Relaxed structures from a DFT study of Al(NMe2)3 adsorbed on β-Si3N4(0001) with 6.0 NH2 and 6.0 NH per nm²

They can include metastable forms and reference structures, such as a clean host or a free molecule. Learned potentials proposed many of the starting structures, and made any amorphous part.

A slab (AlC6H63N72Si45), relaxed in r2SCAN+rVV10 with the first 60 atoms held:
187
Lattice="13.1581 0 0 -6.5791 11.3953 0 0 0 33" pbc="T T F"
H 10.907 0.976 5
H 6.859 1.361 5
H 1.971 1.461 5
H 4.328 4.775 5
H 0.28 5.159 5
H 8.55 5.26 5
H -2.251 8.573 5
H 6.859 8.957 5
H 1.971 9.058 5
H 4.546 1.866 5.36
H -0.657 2.727 5.36
H 9.268 3.005 5.359
H -2.033 5.664 5.36
H 5.922 6.525 5.36
H 2.689 6.803 5.359
H 4.546 9.463 5.36
H -0.657 10.323 5.36
H -3.89 10.602 5.359
N 8.772 0 6.197
Si 10.487 0.212 6.197
Si 7.731 1.379 6.197
Si 1.52 2.207 6.197
N -0.203 2.392 6.197
N 4.609 2.426 6.197
N 8.752 2.779 6.197
N 2.193 3.798 6.197
Si 3.908 4.011 6.197
Si 1.152 5.177 6.197
Si 8.099 6.006 6.197
N -1.97 6.225 6.197
N 6.376 6.191 6.197
N 2.173 6.577 6.197
N -4.386 7.597 6.197
Si -2.672 7.809 6.197
Si 7.731 8.975 6.197
Si 1.52 9.804 6.197
N -0.203 9.989 6.197
N 4.609 10.023 6.197
N -4.406 10.375 6.197
N 4.386 0 7.649
N 10.985 1.02 7.649
N 1.97 1.372 7.649
N 6.782 1.406 7.649
Si 5.059 1.591 7.649
Si -1.152 2.42 7.649
Si 9.251 3.586 7.649
N -2.193 3.799 7.649
N 4.406 4.818 7.649
N 0.203 5.205 7.649
N 8.549 5.171 7.649
Si -1.52 5.389 7.649
Si 5.427 6.218 7.649
Si 2.672 7.384 7.649
N 4.386 7.597 7.649
N -2.173 8.617 7.649
N 1.97 8.969 7.649
N 6.782 9.003 7.649
Si 5.059 9.188 7.649
Si -1.152 10.017 7.649
Si -3.908 11.183 7.649
N 8.771 0 9.124
Si 10.491 0.202 9.101
Si 7.738 1.39 9.103
Si 1.504 2.208 9.1
N -0.22 2.392 9.093
N 4.622 2.415 9.102
N 8.757 2.793 9.095
N 2.195 3.797 9.119
Si 3.913 3.998 9.098
Si 1.156 5.183 9.1
Si 8.086 6.007 9.102
N -1.963 6.212 9.095
N 6.359 6.19 9.095
N 2.185 6.585 9.101
N -4.386 7.597 9.128
Si -2.665 7.798 9.103
Si 7.741 8.988 9.1
Si 1.507 9.807 9.102
N -0.219 9.986 9.097
N 4.617 10.012 9.094
N -4.395 10.39 9.096
N 0.212 5.195 10.546
N 10.986 1.004 10.552
N 1.955 1.379 10.552
N 6.8 1.414 10.557
Si 5.085 1.589 10.566
Si -1.171 2.412 10.552
Si 9.24 3.602 10.558
N 10.957 3.801 10.647
N 4.406 4.807 10.559
N 8.524 5.176 10.557
Si -1.505 5.385 10.557
Si 5.417 6.212 10.553
Si 2.668 7.404 10.556
N 4.39 7.602 10.649
N -2.174 8.602 10.557
N 1.962 8.981 10.56
N 6.799 9.016 10.554
Si 5.081 9.189 10.552
Si -1.167 10.004 10.557
Si -3.909 11.204 10.557
N 4.389 0.005 10.655
N -0.169 2.415 11.93
N 8.74 2.73 11.939
N -2.001 6.258 11.942
N 2.149 6.53 11.932
N -0.163 10.002 11.942
N 4.567 10.058 11.932
N -4.41 10.34 11.942
Si 10.477 0.235 12.02
Si 7.718 1.365 12.031
Si 1.522 2.206 12.011
N 4.596 2.468 11.957
Si 3.868 3.999 11.992
Si 1.128 5.16 12.018
Si 8.123 6.007 12.024
N 6.415 6.227 11.951
Si -2.68 7.826 12.026
Si 7.732 8.973 12.017
Si 1.53 9.817 12.016
N 2.184 3.799 12.129
N 8.777 -0.001 12.167
N -4.389 7.6 12.177
H 9.485 2.706 12.633
H -0.505 3.081 12.625
H -2.39 5.627 12.641
H 6.122 6.982 12.575
H -3.667 10.313 12.64
H -0.499 10.69 12.618
H 4.261 1.842 12.688
H 4.252 9.418 12.654
H 2.389 7.023 12.784
H 5.41 5.072 13.295
N 10.908 1.125 13.43
N 6.752 1.238 13.442
N 2.058 1.43 13.449
N 0.191 5.045 13.448
N 8.681 5.173 13.426
N -2.264 8.732 13.433
N 6.721 8.904 13.415
N 4.425 4.836 13.482
H 3.968 5.751 13.49
N 2.013 8.967 13.465
H 1.726 0.495 13.638
H 11.877 1.343 13.603
H 8.358 4.227 13.571
H -1.297 8.969 13.591
H 6.109 9.688 13.589
H -0.465 5.77 13.69
H 6.147 1.97 13.802
H 1.338 8.309 13.836
H 7.239 0.799 14.211
H 0.751 4.739 14.239
H 2.298 9.584 14.214
H 10.41 0.898 14.278
H 1.955 2.03 14.26
H 8.621 5.707 14.282
H -2.723 8.444 14.286
H 7.183 8.611 14.264
H 6.344 6.441 14.713
H 3.694 1.201 15.204
Al 4.264 4.261 15.391
H 2.427 6.443 15.513
H 5.285 0.56 15.568
N 5.132 2.665 15.679
C 4.562 1.344 15.845
N 2.47 4.355 15.818
C 6.231 6.452 15.798
H 0.874 5.745 16.013
H 7.105 2.007 16.09
C 1.965 5.678 16.145
H 6.108 7.508 16.102
N 5.125 5.646 16.217
H 7.198 6.122 16.235
H 6.822 3.738 16.342
C 6.368 2.75 16.438
H 0.708 3.319 16.387
H 2.201 2.368 16.468
C 1.785 3.365 16.624
H 4.267 1.139 16.889
H 2.166 5.965 17.192
H 6.217 2.556 17.513
H 1.852 3.574 17.707
C 4.989 5.684 17.656
H 4.169 5.04 17.987
H 4.778 6.702 18.024
H 5.903 5.342 18.175

A slab (AlC6H63N72Si45), relaxed in r2SCAN+rVV10 with the first 60 atoms held:
187
Lattice="13.1581 0 0 -6.5791 11.3953 0 0 0 33" pbc="T T F"
H 10.907 0.976 5
H 6.859 1.361 5
H 1.971 1.461 5
H 4.328 4.775 5
H 0.28 5.159 5
H 8.55 5.26 5
H -2.251 8.573 5
H 6.859 8.957 5
H 1.971 9.058 5
H 4.546 1.866 5.36
H -0.657 2.727 5.36
H 9.268 3.005 5.359
H -2.033 5.664 5.36
H 5.922 6.525 5.36
H 2.689 6.803 5.359
H 4.546 9.463 5.36
H -0.657 10.323 5.36
H -3.89 10.602 5.359
N 8.772 0 6.197
Si 10.487 0.212 6.197
Si 7.731 1.379 6.197
Si 1.52 2.207 6.197
N -0.203 2.392 6.197
N 4.609 2.426 6.197
N 8.752 2.779 6.197
N 2.193 3.798 6.197
Si 3.908 4.011 6.197
Si 1.152 5.177 6.197
Si 8.099 6.006 6.197
N -1.97 6.225 6.197
N 6.376 6.191 6.197
N 2.173 6.577 6.197
N -4.386 7.597 6.197
Si -2.672 7.809 6.197
Si 7.731 8.975 6.197
Si 1.52 9.804 6.197
N -0.203 9.989 6.197
N 4.609 10.023 6.197
N -4.406 10.375 6.197
N 4.386 0 7.649
N 10.985 1.02 7.649
N 1.97 1.372 7.649
N 6.782 1.406 7.649
Si 5.059 1.591 7.649
Si -1.152 2.42 7.649
Si 9.251 3.586 7.649
N -2.193 3.799 7.649
N 4.406 4.818 7.649
N 0.203 5.205 7.649
N 8.549 5.171 7.649
Si -1.52 5.389 7.649
Si 5.427 6.218 7.649
Si 2.672 7.384 7.649
N 4.386 7.597 7.649
N -2.173 8.617 7.649
N 1.97 8.969 7.649
N 6.782 9.003 7.649
Si 5.059 9.188 7.649
Si -1.152 10.017 7.649
Si -3.908 11.183 7.649
N 8.772 0.002 9.116
Si 10.494 0.199 9.1
Si 7.739 1.389 9.096
Si 1.503 2.21 9.1
N -0.221 2.396 9.096
N 4.617 2.413 9.095
N 8.755 2.795 9.101
N 2.193 3.799 9.127
Si 3.913 4 9.103
Si 1.159 5.188 9.103
Si 8.085 6.007 9.102
N -1.959 6.213 9.097
N 6.36 6.187 9.096
N 2.182 6.589 9.096
N -4.386 7.596 9.123
Si -2.667 7.797 9.103
Si 7.738 8.984 9.101
Si 1.513 9.805 9.099
N -0.216 9.995 9.102
N 4.619 10.009 9.094
N -4.401 10.388 9.094
N 10.986 1.005 10.55
N 1.978 8.98 10.544
N 1.949 1.381 10.553
N 6.791 1.41 10.555
Si 5.069 1.583 10.552
Si -1.17 2.409 10.556
Si 9.239 3.609 10.565
N 4.414 4.793 10.561
N 0.217 5.212 10.558
N 8.534 5.182 10.555
Si -1.501 5.383 10.557
Si 5.419 6.2 10.561
Si 2.67 7.399 10.558
N -2.18 8.603 10.561
N 6.797 9.012 10.553
Si 5.077 9.178 10.555
Si -1.166 10.004 10.556
Si -3.92 11.201 10.552
N -2.2 11.394 10.648
N 10.958 3.8 10.654
N 4.39 7.59 10.651
N -0.173 2.405 11.941
N 6.424 6.199 11.943
N -2 6.253 11.943
N 2.161 6.533 11.942
N -0.15 9.989 11.934
N 4.581 10.049 11.935
N -4.416 10.323 11.933
Si 10.487 0.22 12.011
Si 7.762 1.348 11.984
Si 1.519 2.21 12.016
N 4.559 2.437 11.952
N 8.719 2.747 11.955
Si 3.897 4.025 12.028
Si 1.144 5.16 12.025
Si 8.118 6.001 12.028
Si -2.688 7.811 12.016
Si 7.716 8.956 12.021
Si 1.549 9.791 12.017
N 2.199 11.385 12.116
N 2.193 3.794 12.175
N -4.388 7.602 12.166
H 4.052 1.81 12.581
H -0.522 3.058 12.642
H -2.431 5.617 12.616
H 2.897 6.519 12.647
H 6.07 6.852 12.64
H 4.171 9.425 12.629
H 9.433 2.761 12.682
H -3.713 10.385 12.662
H -0.701 9.889 12.78
H 6.037 2.088 13.311
H 6.23 0.493 13.436
N 2.08 1.374 13.416
N 4.343 4.907 13.441
N 0.151 5.067 13.433
N 8.722 5.222 13.431
N 6.734 8.883 13.433
N 2.119 9.045 13.448
N 10.864 1.085 13.451
N 6.757 1.369 13.471
N -2.187 8.648 13.468
H 1.7 0.459 13.608
H 5.326 5.088 13.588
H -0.541 5.784 13.588
H 6.061 9.613 13.612
H 11.834 1.26 13.669
H 1.817 8.119 13.706
H 8.375 4.333 13.782
H -1.302 8.351 13.861
H 8.852 5.859 14.205
H -2.879 8.636 14.205
H 2.132 9.695 14.232
H 10.364 0.708 14.25
H 2.132 1.929 14.258
H 3.917 4.564 14.292
H 0.63 4.817 14.286
H 7.177 8.556 14.279
H 4.413 0.799 14.662
H 10.176 2.658 15.35
Al 7.323 1.53 15.375
H -0.057 10.225 15.462
C 4.453 0.923 15.747
N 8.152 3.136 15.69
H 9.876 4.357 15.66
N 1.694 11.376 15.767
C 9.564 3.339 15.942
H 7.634 5.182 15.902
H 3.576 1.536 16.026
H 1.308 9.317 16.124
C 0.797 10.292 16.146
N 5.68 1.523 16.18
H 6.314 4.029 16.177
H -2.302 11.32 16.197
C 7.383 4.193 16.32
H 10.114 0.777 16.426
H 3.429 10.408 16.5
C 2.859 11.341 16.632
H 9.831 3.215 17.006
H 0.386 10.408 17.163
H 7.57 4.26 17.405
C 5.68 1.682 17.618
H 9.18 0.003 17.705
H 6.642 2.065 17.97
H 4.904 2.388 17.958
H 5.492 0.73 18.146

A slab (AlC6H63N72Si45), relaxed in r2SCAN+rVV10 with the first 60 atoms held:
187
Lattice="13.1581 0 0 -6.5791 11.3953 0 0 0 33" pbc="T T F"
H 10.907 0.976 5
H 6.859 1.361 5
H 1.971 1.461 5
H 4.328 4.775 5
H 0.28 5.159 5
H 8.55 5.26 5
H -2.251 8.573 5
H 6.859 8.957 5
H 1.971 9.058 5
H 4.546 1.866 5.36
H -0.657 2.727 5.36
H 9.268 3.005 5.359
H -2.033 5.664 5.36
H 5.922 6.525 5.36
H 2.689 6.803 5.359
H 4.546 9.463 5.36
H -0.657 10.323 5.36
H -3.89 10.602 5.359
N 8.772 0 6.197
Si 10.487 0.212 6.197
Si 7.731 1.379 6.197
Si 1.52 2.207 6.197
N -0.203 2.392 6.197
N 4.609 2.426 6.197
N 8.752 2.779 6.197
N 2.193 3.798 6.197
Si 3.908 4.011 6.197
Si 1.152 5.177 6.197
Si 8.099 6.006 6.197
N -1.97 6.225 6.197
N 6.376 6.191 6.197
N 2.173 6.577 6.197
N -4.386 7.597 6.197
Si -2.672 7.809 6.197
Si 7.731 8.975 6.197
Si 1.52 9.804 6.197
N -0.203 9.989 6.197
N 4.609 10.023 6.197
N -4.406 10.375 6.197
N 4.386 0 7.649
N 10.985 1.02 7.649
N 1.97 1.372 7.649
N 6.782 1.406 7.649
Si 5.059 1.591 7.649
Si -1.152 2.42 7.649
Si 9.251 3.586 7.649
N -2.193 3.799 7.649
N 4.406 4.818 7.649
N 0.203 5.205 7.649
N 8.549 5.171 7.649
Si -1.52 5.389 7.649
Si 5.427 6.218 7.649
Si 2.672 7.384 7.649
N 4.386 7.597 7.649
N -2.173 8.617 7.649
N 1.97 8.969 7.649
N 6.782 9.003 7.649
Si 5.059 9.188 7.649
Si -1.152 10.017 7.649
Si -3.908 11.183 7.649
N 8.772 0 9.126
Si 10.492 0.201 9.103
Si 7.74 1.389 9.102
Si 1.506 2.209 9.098
N -0.219 2.385 9.1
N 4.612 2.412 9.102
N 8.76 2.793 9.096
N 2.191 3.796 9.121
Si 3.91 4.003 9.102
Si 1.161 5.191 9.1
Si 8.084 6.006 9.102
N -1.962 6.21 9.096
N 6.359 6.188 9.095
N 2.182 6.592 9.094
N -4.387 7.596 9.126
Si -2.666 7.794 9.1
Si 7.738 8.985 9.099
Si 1.508 9.805 9.102
N -0.218 9.988 9.095
N 4.617 10.011 9.094
N -4.399 10.39 9.096
N 0.221 5.215 10.547
N 6.795 9.018 10.549
N 10.981 1.003 10.559
N 1.958 1.378 10.559
N 6.8 1.41 10.562
Si 5.079 1.583 10.557
Si -1.167 2.401 10.562
Si 9.253 3.606 10.555
N 4.392 4.812 10.552
N 8.535 5.176 10.555
Si -1.494 5.386 10.558
Si 5.413 6.206 10.557
Si 2.667 7.401 10.558
N 4.387 7.599 10.65
N -2.176 8.602 10.553
N 1.953 8.976 10.555
Si 5.075 9.185 10.556
Si -1.162 9.999 10.553
Si -3.909 11.195 10.555
N -2.187 3.798 10.653
N -2.191 11.39 10.652
N 4.577 2.466 11.934
N 8.756 2.735 11.94
N 6.422 6.207 11.938
N -2.003 6.259 11.935
N 2.159 6.536 11.938
N -0.155 10.008 11.936
N 4.576 10.057 11.934
Si 10.48 0.225 12.029
Si 7.742 1.366 12.017
Si 1.524 2.248 11.991
N -0.165 2.387 11.956
Si 3.903 4.035 12.026
Si 1.134 5.173 12.025
Si 8.118 6.006 12.02
Si -2.682 7.819 12.016
Si 7.713 8.953 12.015
Si 1.542 9.8 12.024
N -4.405 10.326 11.953
N 2.198 3.806 12.152
N -4.388 7.599 12.17
N 2.191 11.391 12.174
H 9.509 2.699 12.627
H -2.375 5.627 12.642
H 2.893 6.516 12.643
H 6.076 6.876 12.625
H 4.222 9.425 12.649
H -3.613 10.198 12.588
H -0.528 3.038 12.652
H -0.545 10.615 12.651
H 4.874 2.007 12.786
H 1.719 0.364 13.273
N 4.334 4.897 13.444
N 0.166 5.052 13.415
N 8.69 5.191 13.431
N -2.259 8.735 13.423
N 6.71 8.868 13.413
N 2.091 8.983 13.438
N 10.899 1.106 13.455
N 1.97 1.344 13.473
H 2.992 1.34 13.484
N 6.768 1.369 13.46
H 8.401 4.238 13.588
H 5.297 5.138 13.619
H 1.77 8.044 13.62
H -1.277 8.88 13.608
H 6.139 9.675 13.629
H 11.879 1.133 13.714
H -0.488 5.767 13.682
H 6.493 2.269 13.831
H 7.151 0.815 14.213
H 0.535 4.494 14.188
H 7.223 8.59 14.239
H 10.361 0.806 14.259
H 3.824 4.667 14.284
H 8.662 5.734 14.283
H -2.745 8.456 14.265
H 2.138 9.535 14.282
H 4.163 0.244 14.619
Al 1.519 1.683 15.389
H -4.751 10.311 15.499
H -1.122 3.251 15.605
C 4.198 0.46 15.692
N 0.301 0.353 15.78
N 0.975 3.398 15.769
H 1.825 5.345 15.806
H 5.21 0.843 15.904
H 6.855 9.652 16.048
N 3.18 1.388 16.109
H 2.959 4 16.104
H -0.535 4.845 16.054
C -5.616 10.507 16.142
C -0.363 3.767 16.197
H -2.454 10.879 16.21
H 11.677 1.363 16.272
C 1.941 4.355 16.281
H 4.974 10.995 16.277
C 12.217 0.449 16.514
H -5.251 10.499 17.185
H -0.551 3.558 17.262
H 1.841 4.513 17.367
C 3.291 1.616 17.536
H 12.359 0.432 17.609
H 4.239 2.112 17.803
H 2.478 2.251 17.896
H 3.254 0.675 18.113

A slab (AlC6H63N72Si45), relaxed in r2SCAN+rVV10 with the first 60 atoms held:
187
Lattice="13.1581 0 0 -6.5791 11.3953 0 0 0 33" pbc="T T F"
H 10.907 0.976 5
H 6.859 1.361 5
H 1.971 1.461 5
H 4.328 4.775 5
H 0.28 5.159 5
H 8.55 5.26 5
H -2.251 8.573 5
H 6.859 8.957 5
H 1.971 9.058 5
H 4.546 1.866 5.36
H -0.657 2.727 5.36
H 9.268 3.005 5.359
H -2.033 5.664 5.36
H 5.922 6.525 5.36
H 2.689 6.803 5.359
H 4.546 9.463 5.36
H -0.657 10.323 5.36
H -3.89 10.602 5.359
N 8.772 0 6.197
Si 10.487 0.212 6.197
Si 7.731 1.379 6.197
Si 1.52 2.207 6.197
N -0.203 2.392 6.197
N 4.609 2.426 6.197
N 8.752 2.779 6.197
N 2.193 3.798 6.197
Si 3.908 4.011 6.197
Si 1.152 5.177 6.197
Si 8.099 6.006 6.197
N -1.97 6.225 6.197
N 6.376 6.191 6.197
N 2.173 6.577 6.197
N -4.386 7.597 6.197
Si -2.672 7.809 6.197
Si 7.731 8.975 6.197
Si 1.52 9.804 6.197
N -0.203 9.989 6.197
N 4.609 10.023 6.197
N -4.406 10.375 6.197
N 4.386 0 7.649
N 10.985 1.02 7.649
N 1.97 1.372 7.649
N 6.782 1.406 7.649
Si 5.059 1.591 7.649
Si -1.152 2.42 7.649
Si 9.251 3.586 7.649
N -2.193 3.799 7.649
N 4.406 4.818 7.649
N 0.203 5.205 7.649
N 8.549 5.171 7.649
Si -1.52 5.389 7.649
Si 5.427 6.218 7.649
Si 2.672 7.384 7.649
N 4.386 7.597 7.649
N -2.173 8.617 7.649
N 1.97 8.969 7.649
N 6.782 9.003 7.649
Si 5.059 9.188 7.649
Si -1.152 10.017 7.649
Si -3.908 11.183 7.649
N 8.772 0 9.126
Si 10.492 0.201 9.102
Si 7.739 1.389 9.102
Si 1.504 2.207 9.102
N -0.22 2.393 9.092
N 4.624 2.416 9.102
N 8.759 2.791 9.093
N 2.196 3.797 9.124
Si 3.914 3.998 9.101
Si 1.157 5.183 9.101
Si 8.085 6.008 9.099
N -1.959 6.213 9.095
N 6.357 6.187 9.098
N 2.185 6.585 9.1
N -4.385 7.597 9.125
Si -2.664 7.797 9.102
Si 7.741 8.988 9.1
Si 1.506 9.806 9.102
N -0.219 9.989 9.097
N 4.617 10.01 9.095
N -4.398 10.391 9.096
N 8.529 5.175 10.547
N 10.989 1.002 10.553
N 1.95 1.383 10.551
N 6.8 1.412 10.56
Si 5.083 1.586 10.563
Si -1.166 2.41 10.552
Si 9.247 3.603 10.552
N -2.195 3.801 10.643
N 4.407 4.8 10.569
N 0.217 5.197 10.551
Si -1.5 5.385 10.556
Si 5.417 6.207 10.56
Si 2.668 7.403 10.554
N -2.17 8.601 10.556
N 1.96 8.981 10.559
N 6.796 9.005 10.553
Si 5.08 9.185 10.553
Si -1.168 10.007 10.556
Si -3.918 11.207 10.56
N 4.384 0.004 10.655
N 4.389 7.598 10.654
N -0.165 2.408 11.929
N 8.748 2.732 11.93
N -2.005 6.256 11.937
N 2.151 6.527 11.929
N -0.161 10.014 11.94
N 4.573 10.054 11.935
N -4.416 10.322 11.933
Si 10.486 0.234 12.023
Si 7.734 1.366 12.022
Si 1.524 2.194 12.032
N 4.591 2.455 11.96
Si 3.871 3.992 12.004
Si 1.131 5.156 12.027
Si 8.127 5.998 12.014
N 6.418 6.206 11.956
Si -2.681 7.825 12.02
Si 7.727 8.957 12.015
Si 1.532 9.818 12.016
N 8.783 -0.001 12.173
N 2.185 3.797 12.167
N 8.771 7.591 12.17
H 9.473 2.744 12.644
H -0.522 3.045 12.639
H -2.415 5.621 12.622
H 6.126 6.942 12.604
H -3.68 10.31 12.637
H -0.507 10.68 12.63
H 4.21 1.812 12.654
H 4.241 9.416 12.651
H 2.457 6.987 12.777
H 5.444 5.008 13.331
N 10.922 1.117 13.437
N 2.056 1.404 13.428
N 0.159 5.09 13.439
N 8.712 5.173 13.409
N -2.26 8.727 13.43
N 6.724 8.868 13.425
N 6.767 1.302 13.453
N 4.457 4.776 13.514
N 2.026 8.973 13.457
H 1.806 0.456 13.645
H 11.897 1.304 13.618
H 8.299 4.277 13.633
H 4.012 5.692 13.59
H -0.526 5.806 13.622
H -1.289 8.95 13.588
H 6.112 9.65 13.607
H 6.243 2.138 13.68
H 1.391 8.267 13.807
H 2.469 1.94 14.196
H 8.697 5.76 14.231
H 2.27 9.589 14.22
H 10.424 0.875 14.281
H 7.303 1.023 14.266
H 0.596 4.74 14.278
H -2.718 8.435 14.282
H 7.217 8.596 14.265
H 2.389 6.287 14.74
H 4.842 1.051 15.121
Al 4.434 4.111 15.422
H 6.52 6.075 15.482
H 3.252 0.46 15.582
N 3.489 2.557 15.722
C 4.021 1.211 15.822
N 6.217 4.018 15.846
C 2.573 6.382 15.813
H 7.969 5.185 16.006
H 2.76 7.45 16.023
C 6.88 5.274 16.135
H 1.514 1.98 16.236
N 3.658 5.547 16.236
H 7.91 2.837 16.3
H 1.615 6.133 16.314
H 6.354 2.002 16.433
H 1.904 3.686 16.531
C 2.306 2.672 16.565
C 6.852 2.957 16.594
H 4.378 0.972 16.837
H 6.724 5.61 17.175
H 2.519 2.436 17.62
H 6.856 3.144 17.683
C 3.839 5.64 17.668
H 4.64 4.974 18.001
H 4.106 6.662 17.984
H 2.928 5.363 18.227

A slab (AlC6H63N72Si45), relaxed in r2SCAN+rVV10 with the first 60 atoms held:
187
Lattice="13.1581 0 0 -6.5791 11.3953 0 0 0 33" pbc="T T F"
H 10.907 0.976 5
H 6.859 1.361 5
H 1.971 1.461 5
H 4.328 4.775 5
H 0.28 5.159 5
H 8.55 5.26 5
H -2.251 8.573 5
H 6.859 8.957 5
H 1.971 9.058 5
H 4.546 1.866 5.36
H -0.657 2.727 5.36
H 9.268 3.005 5.359
H -2.033 5.664 5.36
H 5.922 6.525 5.36
H 2.689 6.803 5.359
H 4.546 9.463 5.36
H -0.657 10.323 5.36
H -3.89 10.602 5.359
N 8.772 0 6.197
Si 10.487 0.212 6.197
Si 7.731 1.379 6.197
Si 1.52 2.207 6.197
N -0.203 2.392 6.197
N 4.609 2.426 6.197
N 8.752 2.779 6.197
N 2.193 3.798 6.197
Si 3.908 4.011 6.197
Si 1.152 5.177 6.197
Si 8.099 6.006 6.197
N -1.97 6.225 6.197
N 6.376 6.191 6.197
N 2.173 6.577 6.197
N -4.386 7.597 6.197
Si -2.672 7.809 6.197
Si 7.731 8.975 6.197
Si 1.52 9.804 6.197
N -0.203 9.989 6.197
N 4.609 10.023 6.197
N -4.406 10.375 6.197
N 4.386 0 7.649
N 10.985 1.02 7.649
N 1.97 1.372 7.649
N 6.782 1.406 7.649
Si 5.059 1.591 7.649
Si -1.152 2.42 7.649
Si 9.251 3.586 7.649
N -2.193 3.799 7.649
N 4.406 4.818 7.649
N 0.203 5.205 7.649
N 8.549 5.171 7.649
Si -1.52 5.389 7.649
Si 5.427 6.218 7.649
Si 2.672 7.384 7.649
N 4.386 7.597 7.649
N -2.173 8.617 7.649
N 1.97 8.969 7.649
N 6.782 9.003 7.649
Si 5.059 9.188 7.649
Si -1.152 10.017 7.649
Si -3.908 11.183 7.649
N 8.772 0 9.133
Si 10.493 0.2 9.102
Si 7.738 1.391 9.102
Si 1.506 2.208 9.102
N -0.219 2.393 9.095
N 4.616 2.412 9.095
N 8.759 2.793 9.095
N 2.193 3.798 9.132
Si 3.914 3.998 9.102
Si 1.159 5.189 9.102
Si 8.085 6.006 9.103
N -1.962 6.211 9.094
N 6.36 6.19 9.094
N 2.182 6.59 9.095
N -4.386 7.597 9.134
Si -2.665 7.797 9.103
Si 7.738 8.987 9.103
Si 1.505 9.804 9.102
N -0.22 9.987 9.095
N 4.619 10.01 9.095
N -4.399 10.389 9.094
N 10.99 1.005 10.556
N 1.95 1.375 10.557
N 6.793 1.419 10.556
Si 5.073 1.584 10.556
Si -1.165 2.411 10.556
Si 9.245 3.604 10.556
N -2.194 3.801 10.65
N 4.413 4.8 10.557
N 0.216 5.22 10.557
N 8.529 5.177 10.558
Si -1.505 5.388 10.557
Si 5.418 6.206 10.557
Si 2.67 7.4 10.556
N 4.389 7.596 10.65
N -2.169 8.596 10.558
N 1.954 8.972 10.556
N 6.798 9.017 10.558
Si 5.078 9.184 10.556
Si -1.165 10.002 10.556
Si -3.914 11.197 10.557
N -2.195 11.393 10.65
N -0.159 2.424 11.938
N 4.559 2.448 11.938
N 8.755 2.716 11.932
N 6.424 6.218 11.94
N -2.017 6.253 11.94
N 2.179 6.523 11.938
N -0.151 10.023 11.932
N 4.554 10.051 11.932
N -4.407 10.32 11.94
Si 10.475 0.23 12.018
Si 7.721 1.36 12.018
Si 1.535 2.211 12.017
Si 3.897 4.022 12.017
Si 1.147 5.162 12.018
Si 8.119 6.004 12.029
Si -2.68 7.827 12.029
Si 7.719 8.959 12.029
Si 1.54 9.806 12.018
N 8.772 0 12.188
N 2.193 3.798 12.183
N -4.386 7.597 12.21
H 4.139 1.816 12.619
H 9.511 2.675 12.615
H -0.497 3.104 12.619
H -2.442 5.615 12.613
H 2.937 6.476 12.619
H 6.083 6.905 12.612
H 4.14 9.418 12.615
H -3.642 10.271 12.613
H -0.493 10.697 12.615
N 10.92 1.128 13.429
N 6.721 1.296 13.429
N 2.091 1.373 13.424
N 4.344 4.923 13.424
N 0.143 5.099 13.424
N 8.675 5.146 13.41
N -2.216 8.739 13.41
N 6.698 8.905 13.41
N 2.096 8.971 13.429
H 1.779 0.419 13.537
H 8.379 4.19 13.535
H 5.327 5.13 13.537
H -0.527 5.847 13.538
H -1.241 8.96 13.536
H 6.018 9.638 13.536
H 11.901 1.331 13.557
H 6.054 2.044 13.556
H 1.781 8.02 13.556
H 10.497 0.793 14.283
H 7.223 1.098 14.283
H 2.005 1.896 14.285
H 3.935 4.586 14.284
H 0.64 4.913 14.285
H 8.794 5.642 14.285
H -2.705 8.593 14.285
H 7.068 8.553 14.285
H 2.017 9.505 14.283
H -2.191 5.002 15.134
H 5.428 6.988 15.135
H -3.24 10.794 15.137
H 6.718 5.815 15.417
H -1.818 6.705 15.418
H -4.901 10.263 15.418
C -2.212 5.801 15.888
C 6.131 6.607 15.888
C -3.922 10.375 15.89
H 8.949 4.019 16.132
H 5.584 9.226 16.133
H -1.379 9.537 16.134
N 9.597 6.019 16.379
Al 8.771 7.594 16.402
N 6.994 7.666 16.379
N -3.435 9.098 16.38
H -1.526 5.508 16.698
H 5.537 6.158 16.698
H -4.013 11.114 16.7
C 9.024 4.797 16.908
C 6.221 8.773 16.909
C -2.091 9.213 16.909
H 8.024 4.974 17.306
H -1.744 8.257 17.307
H 6.874 9.551 17.307
H 9.641 4.385 17.719
H 5.556 8.444 17.72
H -2.043 9.952 17.721
